Relaxed crystal structures

Nb3Ag5 (P4/mmm), relaxed in r2SCAN:
{"group": "P4/mmm", "cell": {"a": 2.803, "c": 17.864}, "sites": [["Nb", "1a", 0, 0, 0], ["Nb", "2h", 0.5, 0.5, 0.1314], ["Ag", "1b", 0, 0, 0.5], ["Ag", "2g", 0, 0, 0.258], ["Ag", "2h", 0.5, 0.5, 0.3794]]}

Nb3Ag5 (Cmmm), relaxed in r2SCAN:
{"group": "Cmmm", "cell": {"a": 7.857, "b": 8.758, "c": 4.135}, "sites": [["Ag", "2a", 0, 0, 0], ["Ag", "4e", 0.25, 0.25, 0], ["Ag", "4j", 0, 0.2186, 0.5], ["Nb", "2b", 0.5, 0, 0], ["Nb", "4h", 0.3045, 0, 0.5]]}

Nb3Ag5 (P21/m), relaxed in r2SCAN:
{"group": "P2_1/m", "cell": {"a": 2.877, "b": 4.755, "c": 102.888, "beta": 91.36}, "sites": [["Nb", "2e", 0.8336, 0.25, 0.0064], ["Nb", "2e", 0.4978, 0.75, 0.0192], ["Nb", "2e", 0.1622, 0.25, 0.032], ["Nb", "2e", 0.8308, 0.75, 0.0449], ["Nb", "2e", 0.496, 0.25, 0.0577], ["Nb", "2e", 0.1604, 0.75, 0.0705], ["Nb", "2e", 0.8309, 0.25, 0.0834], ["Nb", "2e", 0.4989, 0.75, 0.0962], ["Nb", "2e", 0.1659, 0.25, 0.109], ["Nb", "2e", 0.8386, 0.75, 0.122], ["Nb", "2e", 0.5042, 0.25, 0.1348], ["Nb", "2e", 0.1687, 0.75, 0.1473], ["Nb", "2e", 0.8353, 0.25, 0.1607], ["Nb", "2e", 0.5184, 0.75, 0.1733], ["Nb", "2e", 0.1856, 0.25, 0.1853], ["Ag", "2e", -0.0559, 0.75, 0.2], ["Ag", "2e", 0.5702, 0.25, 0.2109], ["Ag", "2e", 0.5065, 0.75, 0.2258], ["Ag", "2e", 0.0458, 0.25, 0.2352], ["Ag", "2e", 0.0357, 0.75, 0.2507], ["Ag", "2e", 0.5519, 0.25, 0.2595], ["Ag", "2e", 0.5586, 0.75, 0.2753], ["Ag", "2e", 0.0684, 0.25, 0.2839], ["Ag", "2e", 0.0801, 0.75, 0.2999], ["Ag", "2e", 0.5881, 0.25, 0.3083], ["Ag", "2e", 0.6011, 0.75, 0.3244], ["Ag", "2e", 0.1086, 0.25, 0.3328], ["Ag", "2e", 0.1219, 0.75, 0.3489], ["Ag", "2e", 0.6292, 0.25, 0.3572], ["Ag", "2e", 0.6427, 0.75, 0.3734], ["Ag", "2e", 0.1498, 0.25, 0.3817], ["Ag", "2e", 0.1634, 0.75, 0.3979], ["Ag", "2e", 0.6705, 0.25, 0.4062], ["Ag", "2e", 0.6842, 0.75, 0.4224], ["Ag", "2e", 0.1913, 0.25, 0.4307], ["Ag", "2e", 0.2049, 0.75, 0.4469], ["Ag", "2e", 0.7121, 0.25, 0.4552], ["Ag", "2e", 0.7256, 0.75, 0.4714], ["Ag", "2e", 0.2328, 0.25, 0.4797], ["Ag", "2e", 0.2464, 0.75, 0.4958]]}

Nb3Ag5 (C2/m), relaxed in r2SCAN:
{"group": "C2/m", "cell": {"a": 4.679, "b": 3.242, "c": 186.196, "beta": 89.91}, "sites": [["Nb", "4i", 0.2496, 0, 0.0063], ["Nb", "4i", 0.7488, 0, 0.019], ["Nb", "4i", 0.248, 0, 0.0317], ["Nb", "4i", 0.7471, 0, 0.0443], ["Nb", "4i", 0.2463, 0, 0.057], ["Nb", "4i", 0.7455, 0, 0.0697], ["Nb", "4i", 0.2447, 0, 0.0824], ["Nb", "4i", 0.7439, 0, 0.095], ["Nb", "4i", 0.2431, 0, 0.1077], ["Nb", "4i", 0.7423, 0, 0.1204], ["Nb", "4i", 0.2415, 0, 0.1331], ["Nb", "4i", 0.7407, 0, 0.1457], ["Nb", "4i", 0.2399, 0, 0.1584], ["Nb", "4i", 0.739, 0, 0.171], ["Nb", "4i", 0.2381, 0, 0.1835], ["Ag", "4i", 0.7195, 0, 0.1964], ["Ag", "4i", 0.1171, 0, 0.2089], ["Ag", "4i", 0.5171, 0, 0.2213], ["Ag", "4i", 0.9162, 0, 0.2337], ["Ag", "4i", 0.3155, 0, 0.2461], ["Ag", "4i", 0.7154, 0, 0.2585], ["Ag", "4i", 0.1153, 0, 0.2708], ["Ag", "4i", 0.515, 0, 0.2832], ["Ag", "4i", 0.9146, 0, 0.2956], ["Ag", "4i", 0.3141, 0, 0.308], ["Ag", "4i", 0.7136, 0, 0.3204], ["Ag", "4i", 0.1129, 0, 0.3328], ["Ag", "4i", 0.5124, 0, 0.3452], ["Ag", "4i", 0.9115, 0, 0.3576], ["Ag", "4i", 0.3106, 0, 0.3699], ["Ag", "4i", 0.7098, 0, 0.3823], ["Ag", "4i", 0.109, 0, 0.3947], ["Ag", "4i", 0.5082, 0, 0.4071], ["Ag", "4i", 0.9072, 0, 0.4195], ["Ag", "4i", 0.3062, 0, 0.4319], ["Ag", "4i", 0.705, 0, 0.4443], ["Ag", "4i", 0.104, 0, 0.4566], ["Ag", "4i", 0.5027, 0, 0.469], ["Ag", "4i", 0.9017, 0, 0.4814], ["Ag", "4i", 0.3007, 0, 0.4938]]}

Nb3Ag5 (P4/nmm), relaxed in r2SCAN:
{"group": "P4/nmm", "origin": 2, "cell": {"a": 3.321, "c": 127.902}, "sites": [["Nb", "2c", 0.25, 0.25, 0.0064], ["Nb", "2c", 0.75, 0.75, 0.0193], ["Nb", "2c", 0.25, 0.25, 0.0321], ["Nb", "2c", 0.75, 0.75, 0.0449], ["Nb", "2c", 0.25, 0.25, 0.0578], ["Nb", "2c", 0.75, 0.75, 0.0706], ["Nb", "2c", 0.25, 0.25, 0.0834], ["Nb", "2c", 0.75, 0.75, 0.0963], ["Nb", "2c", 0.25, 0.25, 0.1091], ["Nb", "2c", 0.75, 0.75, 0.122], ["Nb", "2c", 0.25, 0.25, 0.1349], ["Nb", "2c", 0.75, 0.75, 0.1474], ["Nb", "2c", 0.25, 0.25, 0.1607], ["Nb", "2c", 0.75, 0.75, 0.1734], ["Nb", "2c", 0.25, 0.25, 0.1851], ["Ag", "2c", 0.75, 0.75, 0.1986], ["Ag", "2c", 0.25, 0.25, 0.2108], ["Ag", "2c", 0.75, 0.75, 0.2232], ["Ag", "2c", 0.25, 0.25, 0.2354], ["Ag", "2c", 0.75, 0.75, 0.2478], ["Ag", "2c", 0.25, 0.25, 0.26], ["Ag", "2c", 0.75, 0.75, 0.2724], ["Ag", "2c", 0.25, 0.25, 0.2847], ["Ag", "2c", 0.75, 0.75, 0.297], ["Ag", "2c", 0.25, 0.25, 0.3093], ["Ag", "2c", 0.75, 0.75, 0.3216], ["Ag", "2c", 0.25, 0.25, 0.3339], ["Ag", "2c", 0.75, 0.75, 0.3462], ["Ag", "2c", 0.25, 0.25, 0.3585], ["Ag", "2c", 0.75, 0.75, 0.3708], ["Ag", "2c", 0.25, 0.25, 0.3831], ["Ag", "2c", 0.75, 0.75, 0.3954], ["Ag", "2c", 0.25, 0.25, 0.4077], ["Ag", "2c", 0.75, 0.75, 0.42], ["Ag", "2c", 0.25, 0.25, 0.4323], ["Ag", "2c", 0.75, 0.75, 0.4446], ["Ag", "2c", 0.25, 0.25, 0.4569], ["Ag", "2c", 0.75, 0.75, 0.4692], ["Ag", "2c", 0.25, 0.25, 0.4815], ["Ag", "2c", 0.75, 0.75, 0.4938]]}

Nb3Ag5 (C2/m), relaxed in r2SCAN:
{"group": "C2/m", "cell": {"a": 4.611, "b": 3.298, "c": 185.715, "beta": 91.04}, "sites": [["Nb", "4i", 0.2547, 0, 0.0064], ["Nb", "4i", 0.764, 0, 0.0191], ["Nb", "4i", 0.2733, 0, 0.0318], ["Nb", "4i", 0.7826, 0, 0.0446], ["Nb", "4i", 0.2919, 0, 0.0573], ["Nb", "4i", 0.8012, 0, 0.07], ["Nb", "4i", 0.3105, 0, 0.0827], ["Nb", "4i", 0.8198, 0, 0.0955], ["Nb", "4i", 0.3292, 0, 0.1082], ["Nb", "4i", 0.8385, 0, 0.1209], ["Nb", "4i", 0.3478, 0, 0.1337], ["Nb", "4i", 0.8571, 0, 0.1464], ["Nb", "4i", 0.3663, 0, 0.1591], ["Nb", "4i", 0.8754, 0, 0.1718], ["Nb", "4i", 0.3846, 0, 0.1843], ["Ag", "4i", 0.8867, 0, 0.1972], ["Ag", "4i", 0.3162, 0, 0.2096], ["Ag", "4i", 0.7454, 0, 0.222], ["Ag", "4i", 0.1737, 0, 0.2344], ["Ag", "4i", 0.6041, 0, 0.2467], ["Ag", "4i", 0.0412, 0, 0.259], ["Ag", "4i", 0.6105, 0, 0.2714], ["Ag", "4i", 0.0588, 0, 0.2838], ["Ag", "4i", 0.6309, 0, 0.2961], ["Ag", "4i", 0.0797, 0, 0.3085], ["Ag", "4i", 0.6518, 0, 0.3208], ["Ag", "4i", 0.1003, 0, 0.3332], ["Ag", "4i", 0.6724, 0, 0.3455], ["Ag", "4i", 0.1207, 0, 0.3579], ["Ag", "4i", 0.6923, 0, 0.3703], ["Ag", "4i", 0.1397, 0, 0.3826], ["Ag", "4i", 0.7105, 0, 0.395], ["Ag", "4i", 0.158, 0, 0.4073], ["Ag", "4i", 0.7287, 0, 0.4197], ["Ag", "4i", 0.1753, 0, 0.432], ["Ag", "4i", 0.7452, 0, 0.4444], ["Ag", "4i", 0.1916, 0, 0.4568], ["Ag", "4i", 0.7614, 0, 0.4691], ["Ag", "4i", 0.2074, 0, 0.4815], ["Ag", "4i", 0.777, 0, 0.4938]]}

Nb3Ag5 (P-1), relaxed in r2SCAN:
{"group": "P-1", "cell": {"a": 2.849, "b": 5.571, "c": 92.237, "alpha": 89.14, "beta": 89.06, "gamma": 73.64}, "sites": [["Nb", "2i", -0.0002, 0.25, 0], ["Nb", "2i", 0.4897, 0.4948, 0.0258], ["Nb", "2i", 0.4896, 0.9948, 0.0258], ["Nb", "2i", 0.9796, 0.7395, 0.0516], ["Nb", "2i", 0.9791, 0.2395, 0.0517], ["Nb", "2i", 0.4689, 0.9843, 0.0775], ["Nb", "2i", 0.4688, 0.4844, 0.0775], ["Nb", "2i", 0.9577, 0.2293, 0.1034], ["Nb", "2i", 0.9585, 0.7291, 0.1033], ["Nb", "2i", 0.4478, 0.4742, 0.1292], ["Nb", "2i", 0.4464, 0.9742, 0.1293], ["Nb", "2i", 0.9369, 0.7196, 0.155], ["Nb", "2i", 0.9358, 0.2187, 0.155], ["Nb", "2i", 0.4175, 0.9663, 0.1806], ["Nb", "2i", 0.4338, 0.4628, 0.18], ["Ag", "2i", 0.8333, 0.2134, 0.2068], ["Ag", "2i", 0.9571, 0.697, 0.2053], ["Ag", "2i", 0.1834, 0.435, 0.2323], ["Ag", "2i", 0.4013, 0.9097, 0.2296], ["Ag", "2i", 0.5556, 0.6499, 0.2572], ["Ag", "2i", 0.8014, 0.1211, 0.2538], ["Ag", "2i", 0.9342, 0.8628, 0.2818], ["Ag", "2i", 0.1898, 0.3315, 0.2781], ["Ag", "2i", 0.3154, 0.0748, 0.3062], ["Ag", "2i", 0.5731, 0.5427, 0.3025], ["Ag", "2i", 0.697, 0.2862, 0.3307], ["Ag", "2i", 0.955, 0.754, 0.327], ["Ag", "2i", 0.0791, 0.4976, 0.3552], ["Ag", "2i", 0.3372, 0.9652, 0.3514], ["Ag", "2i", 0.4607, 0.7091, 0.3796], ["Ag", "2i", 0.7194, 0.1766, 0.3759], ["Ag", "2i", 0.8425, 0.9205, 0.4041], ["Ag", "2i", 0.101, 0.388, 0.4003], ["Ag", "2i", 0.2247, 0.132, 0.4285], ["Ag", "2i", 0.4831, 0.5995, 0.4248], ["Ag", "2i", 0.6068, 0.3434, 0.453], ["Ag", "2i", 0.8651, 0.8109, 0.4492], ["Ag", "2i", 0.9887, 0.5548, 0.4774], ["Ag", "2i", 0.2472, 0.0223, 0.4737], ["Ag", "2i", 0.6292, 0.2338, 0.4981]]}

Nb3Ag5 (P-1), relaxed in r2SCAN:
{"group": "P-1", "cell": {"a": 2.872, "b": 7.937, "c": 55.565, "alpha": 90.69, "beta": 89.91, "gamma": 91.45}, "sites": [["Nb", "1a", 0, 0, 0], ["Nb", "2i", 0.3317, 0.3332, 0.0001], ["Nb", "2i", 0.6646, 0.171, 0.0427], ["Nb", "2i", 0.9981, 0.5043, 0.0425], ["Nb", "2i", 0.3324, 0.8375, 0.0426], ["Nb", "2i", 0.3291, 0.3418, 0.0854], ["Nb", "2i", 0.665, 0.6755, 0.0851], ["Nb", "2i", 0.9952, 0.0082, 0.0855], ["Nb", "2i", 0.9949, 0.5116, 0.1274], ["Nb", "2i", 0.3316, 0.8474, 0.1278], ["Nb", "2i", 0.6595, 0.1782, 0.128], ["Nb", "2i", 0.6722, 0.6801, 0.1685], ["Nb", "2i", 0.9831, 0.0188, 0.1707], ["Nb", "2i", 0.3288, 0.3497, 0.1697], ["Ag", "2i", 0.9611, 0.5131, 0.2125], ["Ag", "2i", 0.3742, 0.8394, 0.211], ["Ag", "2i", 0.5345, 0.1886, 0.2149], ["Ag", "2i", 0.4848, 0.6559, 0.2543], ["Ag", "2i", 0.9552, 0.9806, 0.2513], ["Ag", "2i", -0.0035, 0.3373, 0.2575], ["Ag", "2i", -0.0098, 0.7987, 0.2955], ["Ag", "2i", 0.4814, 0.1208, 0.2915], ["Ag", "2i", 0.4915, 0.4797, 0.2993], ["Ag", "2i", 0.4925, 0.9399, 0.3363], ["Ag", "2i", -0.0085, 0.2593, 0.3322], ["Ag", "2i", -0.0085, 0.6207, 0.3405], ["Ag", "2i", -0.0059, 0.0799, 0.3772], ["Ag", "2i", 0.4951, 0.3986, 0.373], ["Ag", "2i", 0.4927, 0.7614, 0.3814], ["Ag", "2i", 0.4963, 0.2199, 0.4182], ["Ag", "2i", 0.9975, 0.5385, 0.4139], ["Ag", "2i", -0.0052, 0.9015, 0.4224], ["Ag", "2i", -0.0019, 0.36, 0.4591], ["Ag", "2i", 0.4995, 0.6785, 0.4548], ["Ag", "2i", 0.4967, 0.0415, 0.4634], ["Ag", "1h", 0.5, 0.5, 0.5], ["Ag", "2i", 1.0014, 0.8185, 0.4957]]}

Nb3Ag5 (P-1), relaxed in r2SCAN:
{"group": "P-1", "cell": {"a": 2.843, "b": 5.513, "c": 55.414, "alpha": 86.94, "beta": 89.39, "gamma": 76.36}, "sites": [["Nb", "2i", -0.0026, 0.0233, 0.457], ["Nb", "2i", -0.0067, 0.0693, 0.3709], ["Nb", "2i", 0.2565, 0.2034, 0.5863], ["Nb", "2i", 0.2504, 0.25, 0.5], ["Nb", "2i", 0.2664, 0.1594, 0.6717], ["Nb", "2i", 0.2455, 0.2964, 0.4139], ["Nb", "2i", 0.2462, 0.3438, 0.3293], ["Nb", "2i", 0.5089, 0.4299, 0.6291], ["Nb", "2i", 0.503, 0.4768, 0.5431], ["Ag", "2i", 0.0004, 0.4077, 0.2421], ["Ag", "2i", 0.0185, 0.1274, 0.2871], ["Ag", "2i", 0.0301, 0.4297, 0.0376], ["Ag", "2i", 0.0673, 0.4574, 0.8342], ["Ag", "2i", 0.1485, 0.1539, 0.0845], ["Ag", "2i", 0.1842, 0.1812, 0.8809], ["Ag", "2i", 0.2084, 0.0139, 0.1598], ["Ag", "2i", 0.2439, 0.0406, 0.9562], ["Ag", "2i", 0.3068, 0.0691, 0.7533], ["Ag", "2i", 0.3197, 0.7363, 0.2064], ["Ag", "2i", 0.3633, 0.7649, 0.0031], ["Ag", "2i", 0.3974, 0.79, 0.7994], ["Ag", "2i", 0.4116, 0.6122, 0.2845], ["Ag", "2i", 0.4227, 0.6243, 0.0783], ["Ag", "2i", 0.4586, 0.6517, 0.8748]]}
